Relaxed crystal structures

AgAuI2 (P-4m2), relaxed in r2SCAN:
{"group": "P-4m2", "cell": {"a": 4.621, "c": 6.485}, "sites": [["Ag", "1a", 0, 0, 0], ["Au", "1c", 0.5, 0.5, 0.5], ["I", "2g", 0, 0.5, 0.2554]]}

Ag2AuI3 (P3m1), relaxed in r2SCAN:
{"group": "P3m1", "cell": {"a": 4.635, "c": 11.257}, "sites": [["I", "1a", 0, 0, 0], ["Au", "1b", "1/3", "2/3", 0.069], ["I", "1b", "1/3", "2/3", 0.324], ["Ag", "1c", "2/3", "1/3", 0.4086], ["I", "1c", "2/3", "1/3", 0.6624], ["Ag", "1a", 0, 0, 0.7466]]}

AuI (P-6m2), relaxed in r2SCAN:
{"group": "P-6m2", "cell": {"a": 4.66, "c": 4.276}, "sites": [["Au", "1a", 0, 0, 0], ["I", "1c", "1/3", "2/3", 0]]}

CsPtAg (P-6m2), relaxed in r2SCAN:
{"group": "P-6m2", "cell": {"a": 4.515, "c": 5.378}, "sites": [["Cs", "1a", 0, 0, 0], ["Ag", "1d", "1/3", "2/3", 0.5], ["Pt", "1f", "2/3", "1/3", 0.5]]}

AgAuI2 (C2), relaxed in r2SCAN:
{"group": "C2", "cell": {"a": 7.422, "b": 6.875, "c": 5.347, "beta": 87.37}, "sites": [["Ag", "2a", 0, 0, 0], ["Au", "2b", 0, 0.1785, 0.5], ["I", "4c", 0.3039, 0.1525, 0.2445]]}

AgAuBr2 (C2), relaxed in r2SCAN:
{"group": "C2", "cell": {"a": 6.916, "b": 6.495, "c": 5.208, "beta": 86.52}, "sites": [["Ag", "2a", 0, 0, 0], ["Au", "2b", 0, 0.1888, 0.5], ["Br", "4c", 0.3056, 0.1611, 0.2464]]}

Ag2AuI3 (C2), relaxed in r2SCAN:
{"group": "C2", "cell": {"a": 6.96, "b": 6.896, "c": 9.477, "beta": 65.73}, "sites": [["I", "2a", 0, 0, 0], ["Ag", "4c", 0.1386, 0.2239, 0.1861], ["I", "4c", 0.3993, 0.0645, 0.3282], ["Au", "2b", 0, 0.0446, 0.5]]}

AgAuI2 (C2), relaxed in LDA:
{"group": "C2", "cell": {"a": 7.192, "b": 6.299, "c": 5.094, "beta": 88.2}, "sites": [["Ag", "2a", 0, 0, 0], ["Au", "2b", 0, 0.2053, 0.5], ["I", "4c", 0.3136, 0.1395, 0.2506]]}

AgI (F-43m), relaxed in LDA:
{"group": "F-43m", "cell": {"a": 6.351}, "sites": [["Ag", "4a", 0, 0, 0], ["I", "4c", 0.25, 0.25, 0.25]]}
